Relaxed structures: amorphous SiO2/HfO2 with an oxide layer of 75% Nd and 25% Nb

Each slab has the added oxide between SiO2 below and HfO2 above. Learned potentials melted, quenched and relaxed it. DFT then relaxed only its middle, for up to 12 steps.

A slab (Hf24Nb2Nd6O110Si24), relaxed in r2SCAN:
166
Lattice="10.5 0 0 0 10.5 0 0 0 29" pbc="T T F"
O 4.976 3.59 5.126
O 7.311 4.863 5.178
O 5.118 6.359 5.186
O 6.064 8.851 5.238
O 5.819 0.955 5.327
O 8.697 2.614 5.432
O 8.28 0.032 5.459
O 0.345 1.408 5.505
O 3.318 1.573 5.604
Si 5.746 4.946 5.642
O 3.46 8.271 5.841
Si 4.845 2.131 5.878
O 9.864 5.05 5.936
Si 5.002 7.804 5.916
Si 6.719 10.214 5.863
Si 9.296 1.217 6.008
Si 8.514 4.124 5.99
Si 1.825 1.175 6.182
O 1.703 10.051 6.188
O 1.164 7.209 6.393
Si 2.095 8.552 6.668
Si 0.31 5.913 6.967
O 5.679 4.941 7.275
O 5.481 2.404 7.388
O 1.847 2.175 7.47
O 7.958 3.794 7.486
O 5.318 7.782 7.516
O 6.62 9.999 7.5
O 9.252 0.925 7.638
O 1.253 4.799 7.7
Si 6.4 3.652 7.959
O 9.771 6.56 7.993
O 2.117 8.838 8.267
Si 1.799 3.466 8.449
Si 5.643 9.071 8.449
O 8.858 8.914 8.667
O 4.357 10.012 8.767
Si 8.907 0.035 8.917
O 3.347 3.911 8.875
Si 8.943 7.333 9.128
O 7.547 6.483 9.336
O 6.597 3.813 9.532
Si 3.016 9.41 9.47
O 7.643 0.781 9.629
O 10.124 0.398 9.932
O 1.077 3.218 9.9
O 6.162 8.741 9.954
O 2.208 0.101 10.152
Si 6.75 5.314 10.236
Si 3.701 4.592 10.31
O 9.937 7.452 10.4
O 5.084 5.444 10.465
O 2.574 5.737 10.614
O 3.178 8.261 10.624
Si 0.829 0.261 10.957
O 3.261 3.399 11.41
Nb 7.608 1.181 11.502
Si 1.593 3.136 11.472
Si 2.684 7.039 11.547
O 7.575 5.197 11.555
Si 6.016 9.119 11.569
O 1.233 1.544 11.891
Si 10.33 7.992 11.851
O 0.37 9.542 11.931
O 7.443 9.855 12.001
O 4.875 10.156 11.977
O 6.272 2.27 12.122
O 9.024 2.008 12.192
O 1.212 7.189 12.27
O 5.928 7.695 12.353
O 0.961 3.942 12.683
O 9.076 7.652 12.774
O 3.564 6.75 12.904
Nd 7.361 4.068 13.42
Nd 4.494 1.387 13.516
Si 5.087 7.022 13.559
O 5.687 5.641 14.121
Nd 0.124 1.947 14.161
Nd 1.563 5.705 14.41
Si 8.993 7.439 14.39
O 2.554 1.913 14.635
O 5.762 2.894 14.739
O 9.357 5.879 14.656
O 8.667 0.618 14.752
O 8.879 3.175 14.798
O 4.91 8.018 14.823
O 10.25 8.357 14.884
O 7.686 8.052 15.125
O 5.639 0.163 15.236
O 3.336 4.582 15.39
O 0.767 3.834 15.751
Hf 9.427 9.799 15.941
Hf 5.271 4.577 16.018
Nb 5.989 9.075 16.042
O 1.634 6.974 16.194
Nd 7.277 1.847 16.267
Hf 2.54 2.948 16.314
O 7.285 4.426 16.304
Hf 9.318 4.489 16.281
O 0.354 0.695 16.356
O 7.6 9.849 16.937
O 4.601 3.038 17.266
O 5.248 5.995 17.429
O 2.789 1.249 17.451
O 9.226 2.932 17.55
O 9.81 6.037 17.604
O 5.017 9.161 17.61
Hf 0.883 7.464 17.846
O 10.098 9.198 17.845
Hf 1.067 0.308 18.294
O 2.13 9.057 18.342
O 2.195 3.462 18.611
O 7.406 1.308 18.765
O 2.158 6.385 18.946
Hf 3.773 2.158 19.066
Hf 5.797 5.921 19.233
O 7.399 7.194 19.173
Nd 8.197 9.545 19.227
Hf 3.844 9.424 19.349
Hf 8.663 2.596 19.385
O 7.47 4.469 19.431
Hf 8.969 5.936 19.435
O 2.439 0.658 19.75
O 10.005 0.852 19.688
O 4.942 0.579 19.831
O 4.425 4.267 19.886
O 10.12 7.529 19.918
O 4.779 7.636 19.936
O 10.331 4.311 19.963
Hf 2.213 4.872 19.958
O 3.543 2.405 21.543
O 8.794 2.401 21.542
O 3.546 5.898 21.538
O 8.793 5.903 21.538
O 3.543 9.414 21.535
O 8.792 9.413 21.534
O 0.819 2.403 21.741
O 6.069 2.4 21.732
O 0.816 5.9 21.735
O 6.067 5.896 21.739
O 0.816 9.404 21.732
O 6.066 9.399 21.735
Hf 4.95 0.65 22.024
Hf 10.2 0.653 22.026
Hf 4.951 4.146 22.029
Hf 10.202 4.149 22.03
Hf 4.956 7.648 22.025
Hf 10.204 7.653 22.022
Hf 2.287 2.401 23.129
Hf 7.534 2.397 23.125
Hf 2.288 5.9 23.121
Hf 7.539 5.897 23.123
Hf 2.287 9.405 23.119
Hf 7.539 9.402 23.121
O 8.825 0.649 23.499
O 3.576 0.653 23.497
O 6.383 0.65 23.55
O 3.578 4.152 23.501
O 8.826 4.152 23.498
O 6.391 7.648 23.55
O 1.141 7.653 23.544
O 3.58 7.654 23.491
O 8.83 7.654 23.491
O 1.135 0.65 23.553
O 6.386 4.145 23.554
O 1.138 4.154 23.556

A slab (Hf24Nb2Nd6O110Si24), relaxed in r2SCAN:
166
Lattice="10.5 0 0 0 10.5 0 0 0 31" pbc="T T F"
O 4.485 0.013 5.47
O 4.401 7.62 5.533
O 4.502 2.638 6.016
O 2.312 8.982 6.11
Si 3.951 9.093 6.069
O 3.802 5.15 6.212
Si 5.057 1.201 6.467
O 6.688 1.162 6.632
O 2.048 3.235 6.844
Si 4.222 6.594 6.813
Si 3.596 3.694 6.861
O 0.42 6.954 7.247
Si 1.615 8.083 7.319
O 8.996 0.065 7.519
O 10.227 4.294 7.47
O 4.698 9.013 7.533
O 5.656 6.439 7.556
O 8.428 6.353 7.745
O 2.917 7.122 7.728
Si 7.608 0.792 7.948
Si 0.862 3.185 7.945
O 4.47 0.941 7.984
Si 9.959 5.845 7.986
O 0.477 1.61 8.127
O 0.916 9.347 8.12
Si 10.395 0.1 8.381
O 4.059 3.789 8.408
Si 6.963 6.134 8.448
O 6.933 4.547 8.739
Si 5.059 10.08 8.681
O 8.03 2.126 8.819
O 6.671 10.283 8.847
O 1.39 3.783 9.371
O 10.391 6.012 9.521
Si 7.153 3.212 9.648
O 6.616 7.084 9.776
O 5.763 2.446 9.88
Si 4.271 3.085 9.857
O 10.143 0.098 9.977
O 4.705 9.262 10.094
Si 0.859 4.991 10.308
O 3.362 1.928 10.444
O 4.39 4.401 10.812
Si 5.588 7.93 10.786
O 2.103 5.768 10.972
O 7.728 3.544 11.109
O 10.303 4.447 11.377
O 4.457 6.906 11.474
Si 0.139 10.164 11.476
Si 3.577 5.53 11.585
O 10.193 8.653 11.708
O 1.691 10.363 11.843
O 6.465 8.574 11.929
Nd 3.729 0.494 12.084
O 9.787 0.738 12.483
Nd 8.477 7.625 12.58
Si 7.65 3.957 12.678
O 1.354 3.057 12.863
Si 0.005 3.949 12.877
O 7.576 5.551 12.878
O 3.386 4.92 13.124
O 9.069 3.361 13.334
O 6.339 3.491 13.492
O 3.774 2.32 13.562
Si 2.693 3.494 13.702
O 0.374 5.263 13.747
Si 9.166 0.54 13.937
O 8.53 9.524 13.944
O 5.405 0.108 14.077
Nd 5.665 5.726 14.544
O 7.852 1.246 14.652
O 9.543 7.255 14.742
O 6.628 7.844 14.658
Nb 6.737 9.614 14.903
Si 10.448 5.986 15.112
O 3.834 6.931 15.097
O 10.228 0.633 15.215
Nd 5.544 2.249 15.169
O 2.151 3.572 15.226
O 1.216 6.639 15.886
O 4.711 4.231 16.148
O 9.742 4.972 16.13
O 3.413 1.086 16.242
O 7.707 3.256 16.204
Si 2.728 7.199 16.175
Nd 10.227 8.87 16.211
O 2.33 8.821 16.274
O 7.243 5.852 16.378
O 7.808 9.915 16.491
O 5.175 9.315 16.561
Hf 8.789 1.487 16.666
Hf 1.735 2.388 16.761
Si 8.271 4.678 16.774
O 10.356 2.634 17.316
Nb 3.617 10.02 17.264
O 3.208 6.595 17.643
Nd 6.876 7.777 17.798
Hf 4.026 4.674 17.939
O 9.264 7.781 17.903
O 2.14 3.724 18.115
O 9.834 0.135 18.161
O 7.584 1.746 18.208
O 2.028 0.997 18.346
O 8.543 4.439 18.389
O 5.794 5.247 18.637
O 4.708 2.841 18.68
O 4.58 0.135 18.832
O 2.452 9.072 18.779
O 0.904 6.017 19.074
Hf 6.655 3.407 19.206
Hf 0.178 4.04 19.228
O 7.122 9.622 19.41
O 4.859 7.834 19.518
Hf 0.814 10.162 19.52
O 7.553 6.763 19.747
Hf 9.611 7.011 19.721
Hf 8.261 0.701 19.784
Hf 3.451 1.501 19.802
Hf 2.623 7.245 19.807
O 9.65 2.383 20.267
O 3.69 5.436 20.354
O 0.775 8.243 20.408
Hf 5.483 9.494 20.537
O 6.652 1.687 20.558
Hf 5.83 6.184 20.646
O 9.76 5.215 20.694
O 1.444 3.548 20.76
O 9.655 10.128 20.772
O 6.378 4.159 20.949
O 1.605 0.843 21.006
O 4.063 2.667 21.239
O 3.98 0.136 21.332
O 9.201 7.549 21.706
O 3.19 7.769 21.699
O 6.31 8.169 21.671
Hf 0.234 2.36 22.047
Hf 3.004 4.149 22.117
Hf 5.707 2.281 22.409
O 6.43 0.265 22.625
Hf 10.34 5.859 22.563
O 6.331 5.985 22.615
Hf 10.223 9.249 22.551
O 1.886 5.635 22.77
Hf 2.789 0.544 23.005
O 9.938 0.801 23.148
O 9.979 3.969 23.051
Hf 7.652 7.587 23.086
O 2.037 2.472 23.177
O 7.459 2.676 23.343
O 4.671 4.096 23.279
O 1.504 9.599 23.309
O 0.417 7.51 23.556
Hf 2.508 7.668 23.56
O 8.594 9.266 23.704
O 4.505 1.287 23.829
O 8.715 6.009 23.793
Hf 5.545 9.852 24.242
Hf 8.227 0.925 24.263
Hf 5.313 5.809 24.302
O 3.625 9.4 24.261
O 6.111 7.88 24.413
Hf 8.351 4.052 24.477
O 3.558 6.541 24.804
O 6.697 4.811 25.276
O 6.785 0.233 25.433
O 8.95 2.396 25.382

A slab (Hf24Nb2Nd6O110Si24), relaxed in r2SCAN:
166
Lattice="10.5 0 0 0 10.5 0 0 0 29" pbc="T T F"
O 0.985 2.749 5.032
O 1.237 5.369 5.159
O 4.037 5.784 5.23
O 2.121 0.061 5.406
O 10.129 0.573 5.407
O 2.299 7.861 5.384
O 9.185 4.072 5.615
Si 1.067 1.28 5.742
Si 0.334 4.105 5.73
O 6.572 4.59 5.718
Si 2.515 6.272 5.707
O 8.583 8.67 5.712
O 7.373 2.01 5.794
O 6.233 7.219 5.778
Si 5.492 5.781 6.044
Si 7.741 3.559 6.246
Si 1.964 9.177 6.281
Si 9.562 9.841 6.32
O 6.373 9.893 6.251
Si 7.108 8.425 6.411
Si 7.122 0.737 6.809
O 0.416 9.106 6.831
O 8.574 0.166 7.337
O 1.441 1.63 7.31
O 0.587 4.054 7.33
O 2.531 6.176 7.325
O 5.068 5.57 7.605
O 2.905 9.26 7.607
O 7.752 3.458 7.902
O 3.155 3.699 7.875
Si 1.657 3.068 8.047
O 7.347 8.009 7.97
O 6.284 1.317 8.066
Si 3.575 5.255 8.159
O 9.745 8.611 9.134
Si 2.93 9.768 9.117
O 3.884 0.583 9.163
Si 5.233 1.432 9.341
Si 8.192 8.246 9.33
Si 8.212 3.132 9.45
O 1.428 10.097 9.549
O 1.414 2.81 9.606
O 8.518 1.542 9.726
O 3.54 5.822 9.661
O 4.889 2.982 9.827
O 9.331 4.28 9.808
O 3.376 8.543 10.053
O 7.595 9.513 10.109
O 8.049 6.912 10.284
O 5.598 7.509 10.294
Si 0.304 9.17 10.257
Si 4.034 7.148 10.495
O 6.037 0.891 10.636
Si 7.616 0.512 10.666
O 7.222 3.302 10.744
Si 5.682 3.626 11.121
O 0.763 7.916 11.095
Si 1.399 3.153 11.168
O 1.11 4.838 11.238
Si 6.697 6.708 11.165
O 10.155 10.306 11.228
Si 9.95 4.516 11.286
O 5.918 5.249 11.274
O 10.347 2.935 11.757
O 2.579 2.359 11.901
O 3.762 6.735 12.029
O 7.979 0.462 12.267
O 9.193 5.178 12.522
O 5.016 3.326 12.585
Si 9.513 0.008 12.672
O 6.862 7.115 12.711
Nd 1.655 6.988 12.874
O 2.68 8.99 13.577
O 9.678 9.171 13.577
O 10.037 1.171 13.656
Nd 5.069 5.551 13.696
Nb 3.244 2.335 13.77
O 1.636 3.634 13.874
Nd 9.821 3.389 14.176
Nd 8.708 7.173 14.185
O 4.479 0.818 14.338
O 0.339 5.987 14.648
O 3.143 6.199 14.611
O 2.052 1.135 14.718
O 3.813 3.526 15.034
Nb 3.059 9.954 14.998
O 6.961 5.939 15.121
Hf 1.942 4.883 15.441
Nd 10.074 0.08 15.701
Nd 6.446 0.236 15.709
O 8.296 1.841 15.788
O 8.173 9.051 15.862
O 4.493 9.242 16.076
O 0.362 3.636 16.236
O 1.622 9.408 16.221
O 5.181 4.872 16.692
Si 6.588 5.628 16.672
O 7.697 4.631 17.24
O 2.605 4.557 17.402
O 6.503 7.083 17.454
O 6.204 1.938 17.568
Hf 8.297 2.79 17.642
O 10.084 6.97 17.595
O 10.083 1.581 17.72
O 2.94 7.345 17.685
O 2.828 2.006 17.764
Hf 4.436 3.351 17.805
O 9.902 9.479 17.825
O 6.475 9.644 17.808
Hf 1.124 8.292 17.94
Hf 4.783 8.257 17.981
Hf 1.021 3.258 18.136
Hf 8.175 8.422 18.058
O 9.627 3.991 18.674
O 4.382 9.942 19.017
O 1.39 9.91 19.187
Hf 9.986 0.4 19.343
Hf 6.36 0.625 19.286
O 4.374 4.472 19.33
Hf 2.993 5.87 19.272
Hf 9.98 5.865 19.321
Hf 2.921 0.757 19.359
O 8.045 1.917 19.528
O 1.282 4.74 19.52
O 8.161 9.908 19.53
O 8.401 7.17 19.646
O 4.69 1.89 19.726
O 1.135 7.236 19.719
O 4.515 7.283 19.704
O 1.113 1.906 19.782
O 2.904 0.787 21.402
O 6.413 0.79 21.399
O 9.914 0.79 21.395
O 2.901 6.039 21.403
O 6.411 6.044 21.399
O 9.908 6.043 21.406
O 2.906 3.311 21.601
O 6.409 3.315 21.592
O 9.907 3.317 21.593
O 2.916 8.564 21.598
O 6.416 8.567 21.59
O 9.919 8.565 21.598
Hf 1.155 2.197 21.885
Hf 4.659 2.199 21.887
Hf 8.161 2.199 21.881
Hf 1.165 7.447 21.892
Hf 8.165 7.45 21.886
Hf 4.665 7.45 21.885
Hf 2.907 4.782 22.987
Hf 6.41 4.784 22.981
Hf 9.908 4.783 22.987
Hf 2.917 10.033 22.987
Hf 6.418 10.032 22.982
Hf 9.918 10.035 22.983
O 1.16 0.821 23.356
O 4.662 0.824 23.355
O 8.169 0.824 23.35
O 1.153 3.631 23.413
O 4.661 3.635 23.412
O 8.157 3.633 23.409
O 1.159 6.072 23.364
O 4.658 6.074 23.353
O 8.156 6.076 23.359
O 1.17 8.88 23.419
O 4.671 8.882 23.413
O 8.165 8.883 23.411

A slab (Hf24Nb2Nd6O110Si24), relaxed in r2SCAN:
166
Lattice="10.5 0 0 0 10.5 0 0 0 29" pbc="T T F"
O 5.09 1.649 5.018
O 2.459 2.173 5.033
O 3.092 10.142 5
O 7.808 2.2 5.283
O 2.63 7.328 5.307
Si 3.602 1.123 5.503
O 6.095 4.151 5.544
O 10.441 2.784 5.598
Si 6.279 2.517 5.735
O 2.141 4.635 5.691
O 9.418 0.23 5.761
O 0.182 6.115 5.753
Si 1.507 3.139 5.93
Si 3.26 8.761 5.851
Si 9.194 1.832 6.059
Si 1.749 6.162 6.083
O 4.846 8.746 6.074
O 8.343 5.433 6.19
O 9.32 8.074 6.318
Si 6.777 5.261 6.535
O 6.265 6.781 6.49
O 7.219 9.412 6.613
Si 9.443 6.507 6.689
Si 8.832 9.543 6.714
Si 6.088 8.315 6.98
O 3.617 1.126 7.134
O 6.202 2.205 7.333
O 2.619 8.9 7.328
O 1.699 2.822 7.525
O 8.988 1.961 7.684
O 1.749 6.509 7.691
O 6.53 4.688 8.035
Si 3.077 2.262 8.161
O 9.324 9.931 8.212
O 4.138 3.494 8.261
O 9.465 6.393 8.321
Si 5.746 3.326 8.412
Si 2.61 7.685 8.403
O 5.972 8.357 8.613
O 3.969 6.852 8.717
Si 9.108 0.857 8.933
O 1.859 8.388 9.62
O 3.315 1.671 9.655
Si 4.984 7.684 9.683
O 5.842 2.853 9.947
Si 9.431 6.087 9.927
O 7.82 0.768 9.959
O 10.375 1.054 9.95
O 9.235 4.561 10.302
O 8.249 7.097 10.407
O 4.185 8.83 10.53
Si 4.589 2.022 10.642
O 0.182 6.684 10.84
O 5.732 6.811 10.789
Si 2.636 9.005 10.905
O 5.356 0.649 11.048
Si 6.914 0.25 11.23
O 2.07 10.488 11.203
Si 0.46 0.294 11.306
Si 7.095 7.423 11.43
O 6.975 9.106 11.509
O 10.299 9.294 11.528
O 4.007 2.883 11.85
Si 0.466 7.833 11.933
Nd 9.138 3.141 12.055
O 2.098 8.045 12.1
O 0.116 1.295 12.497
O 7.453 0.84 12.639
O 7.288 6.983 12.948
O 7.191 3.676 13.167
O 0.029 7.425 13.426
Si 3.857 2.975 13.469
O 9.993 4.621 13.537
O 2.317 2.706 13.883
O 4.106 4.541 13.974
Nd 7.302 9.195 14.015
O 5.001 2.036 14.108
Nb 6.965 2.242 14.453
Nd 1.538 4.937 14.538
O 5.006 8.991 14.546
O 8.838 2.218 14.554
Nd 8.086 5.466 14.574
Nd 0.491 1.453 14.837
Si 10.285 8.078 14.949
O 10.494 9.662 14.98
O 8.719 7.724 15.183
O 6.962 0.479 15.368
O 6.566 3.692 15.808
Hf 4.735 5.081 15.827
O 3.462 6.8 15.807
O 0.743 7.067 15.833
O 0.649 3.47 15.984
O 6.214 6.553 15.974
Nb 4.016 8.588 15.974
O 2.678 9.87 16.253
O 3.059 4.241 16.521
O 5.217 8.747 17.52
Nd 7.041 0.05 17.602
O 8.386 1.967 17.623
O 7.991 5.207 17.705
O 0.782 1.548 17.757
O 5.593 1.88 17.78
Hf 1.508 3.669 17.766
O 0.133 5.224 17.799
O 7.893 8.439 17.809
O 0.112 8.761 17.844
O 5.389 4.991 17.852
Hf 1.194 6.96 17.879
Hf 6.994 3.405 18.021
Hf 6.77 6.819 17.953
Hf 1.545 10.2 18.077
O 2.658 8.292 18.439
O 2.513 5.629 18.671
O 3.215 0.146 19.112
O 3.155 3.153 19.08
Hf 9.639 1.72 19.256
O 8.508 0.002 19.423
Hf 4.476 1.695 19.376
Hf 4.163 4.944 19.404
Hf 9.364 5.175 19.373
Hf 9.258 8.622 19.369
Hf 4.324 8.842 19.382
O 8.333 3.428 19.613
O 5.308 6.961 19.623
O 0.397 3.441 19.717
O 8.159 6.832 19.671
O 0.255 6.975 19.751
O 0.496 10.444 19.832
O 5.644 10.383 19.799
O 5.67 3.428 19.857
O 4.469 1.681 21.466
O 9.72 1.687 21.454
O 4.465 5.176 21.468
O 9.715 5.182 21.454
O 4.466 8.672 21.467
O 9.717 8.684 21.456
O 1.749 1.681 21.65
O 6.997 1.679 21.66
O 1.745 5.185 21.652
O 6.992 5.176 21.668
O 1.746 8.684 21.652
O 6.995 8.678 21.663
Hf 0.631 3.432 21.933
Hf 0.63 6.933 21.936
Hf 0.632 10.433 21.936
Hf 5.884 10.428 21.95
Hf 5.88 3.426 21.954
Hf 5.88 6.928 21.954
Hf 3.215 1.679 23.047
Hf 8.473 1.68 23.045
Hf 3.213 5.181 23.048
Hf 8.472 5.178 23.046
Hf 3.214 8.68 23.048
Hf 8.47 8.68 23.046
O 4.51 3.427 23.427
O 9.768 3.433 23.412
O 4.511 6.925 23.427
O 9.766 6.931 23.413
O 4.51 10.429 23.417
O 9.766 10.435 23.411
O 2.068 3.432 23.463
O 7.325 3.426 23.48
O 2.068 6.934 23.467
O 7.326 6.931 23.476
O 2.067 10.431 23.47
O 7.324 10.431 23.476

A slab (Hf24Nb2Nd6O110Si24), relaxed in r2SCAN:
166
Lattice="10.5 0 0 0 10.5 0 0 0 30" pbc="T T F"
O 4.387 8.602 5.454
O 2.157 7.042 5.594
O 7.006 9.18 5.619
O 1.742 9.541 5.672
O 4.971 0.527 5.864
O 9.665 8.575 5.881
Si 2.89 8.423 6.029
Si 5.517 9.542 6.171
O 5.868 2.868 6.309
O 2.182 4.626 6.334
O 10.315 5.756 6.274
O 10.125 0.453 6.402
O 7.888 6.806 6.378
O 8.047 4.34 6.478
Si 8.16 8.385 6.453
Si 0.329 9.527 6.492
O 3.144 2.26 6.617
Si 1.388 6 6.571
Si 4.702 1.822 6.775
O 0.4 2.81 6.792
Si 8.85 5.644 6.942
Si 1.938 3.24 7.096
Si 7.188 3.207 7.2
Si 9.874 1.693 7.373
O 8.286 2.009 7.356
O 3.113 8.473 7.646
O 5.635 9.435 7.784
O 8.072 8.752 8.047
O 0.643 9.047 8.029
O 1.496 6.551 8.103
O 4.987 1.571 8.368
O 8.966 5.626 8.566
Si 1.843 8.073 8.571
O 1.97 3.516 8.681
O 6.578 3.609 8.67
O 10.328 1.296 8.858
Si 6.776 9.222 8.911
Si 5.474 2.726 9.412
O 7.086 0.177 9.549
O 4.332 3.811 9.909
Si 2.736 3.494 10.097
O 2.125 8.174 10.145
O 6.398 8.239 10.095
Si 8.889 5.632 10.166
Si 9.808 0.727 10.311
O 10.107 4.642 10.591
O 9.346 7.114 10.632
O 9.356 9.671 10.57
O 8.578 1.652 10.739
O 2.768 2.016 10.768
O 6.073 2.245 10.837
O 7.545 5.19 10.902
Si 7.068 0.907 11.044
O 2.147 4.567 11.161
O 0.575 0.752 11.342
O 4.489 7.94 11.468
Si 9.055 8.402 11.53
Si 2.987 8.464 11.485
O 5.803 10.365 11.619
Si 5.995 8.722 11.675
O 2.998 10.083 11.741
Si 2.093 0.947 11.766
Si 0.628 4.583 11.807
O 7.578 8.402 12.21
Nd 6.057 4.407 12.263
O 0.394 3.217 12.599
O 7.621 0.915 12.732
O 0.42 5.841 12.829
O 2.228 7.802 12.761
O 10.101 8.334 12.803
O 2.239 1.322 13.348
Si 0.782 7.353 13.35
O 5.517 8.812 13.479
O 5.58 2.437 13.61
O 6.139 6.164 13.642
O 7.828 3.864 13.938
Nd 4.519 0.419 14.012
Nb 7.412 1.994 14.183
Hf 0.561 2.256 14.294
Si 5.904 7.544 14.409
O 9.282 1.563 15.041
Nd 8.641 5.769 14.977
O 0.811 7.341 14.953
O 0.426 4.035 15.113
O 7.243 7.741 15.352
O 6.604 0.964 15.548
O 4.757 7.484 15.586
O 1.77 2.108 15.938
O 3.217 10.161 15.961
Nd 2.524 7.99 16.425
O 9.676 4.992 16.879
O 7.192 5.652 16.933
Nb 0.773 3.773 17.011
Nd 8.278 0.621 17.185
Hf 6.193 7.419 17.195
Hf 2.222 0.725 17.365
O 2.292 4.606 17.408
O 7.122 9.159 17.742
O 1.142 9.555 17.782
O 0.48 1.995 17.932
O 7.966 2.7 18.145
O 4.171 7.346 18.085
Hf 8.323 4.684 18.348
O 3.351 1.81 18.612
O 10.429 7.348 18.969
O 10.472 4.181 19.059
O 6.88 7.166 19.103
O 9.428 0.339 19.295
O 6.606 0.57 19.397
O 6.461 4.33 19.406
O 3.603 9.719 19.416
Nd 3.52 4.178 19.555
Hf 0.171 9.252 19.682
Hf 7.053 9.167 19.831
Hf 0.036 2.099 19.915
O 2.172 5.957 19.918
Hf 6.907 2.378 19.976
Hf 3.556 7.649 19.972
O 1.356 0.499 20.195
O 8.642 5.565 20.188
Hf 0.204 5.932 20.234
Hf 3.328 0.849 20.393
O 4.704 5.949 20.48
Hf 6.638 5.96 20.631
O 4.994 2.516 20.709
O 8.733 2.74 20.736
O 1.805 2.937 20.684
O 1.688 8.317 20.733
O 5.393 8.396 20.747
O 8.759 8.58 20.679
O 3.454 4.511 22.312
O 6.956 4.508 22.311
O 10.454 4.511 22.311
O 3.461 9.757 22.307
O 6.956 9.76 22.31
O 10.462 9.762 22.307
O 3.457 1.983 22.498
O 6.953 1.983 22.502
O 10.455 1.986 22.505
O 3.455 7.232 22.508
O 6.959 7.23 22.499
O 10.451 7.234 22.506
Hf 1.706 3.101 22.791
Hf 5.204 3.102 22.793
Hf 8.703 3.1 22.793
Hf 1.704 8.348 22.79
Hf 5.208 8.348 22.792
Hf 8.705 8.35 22.79
Hf 3.458 0.513 23.889
Hf 6.954 0.515 23.893
Hf 10.457 0.513 23.891
Hf 3.452 5.762 23.898
Hf 6.955 5.764 23.895
Hf 10.45 5.763 23.896
O 1.709 1.659 24.314
O 5.203 1.663 24.321
O 8.703 1.663 24.32
O 1.703 4.467 24.267
O 5.202 4.47 24.268
O 8.703 4.47 24.266
O 1.699 6.909 24.32
O 5.208 6.911 24.319
O 8.701 6.915 24.326
O 1.709 9.717 24.262
O 5.209 9.72 24.264
O 8.709 9.723 24.258
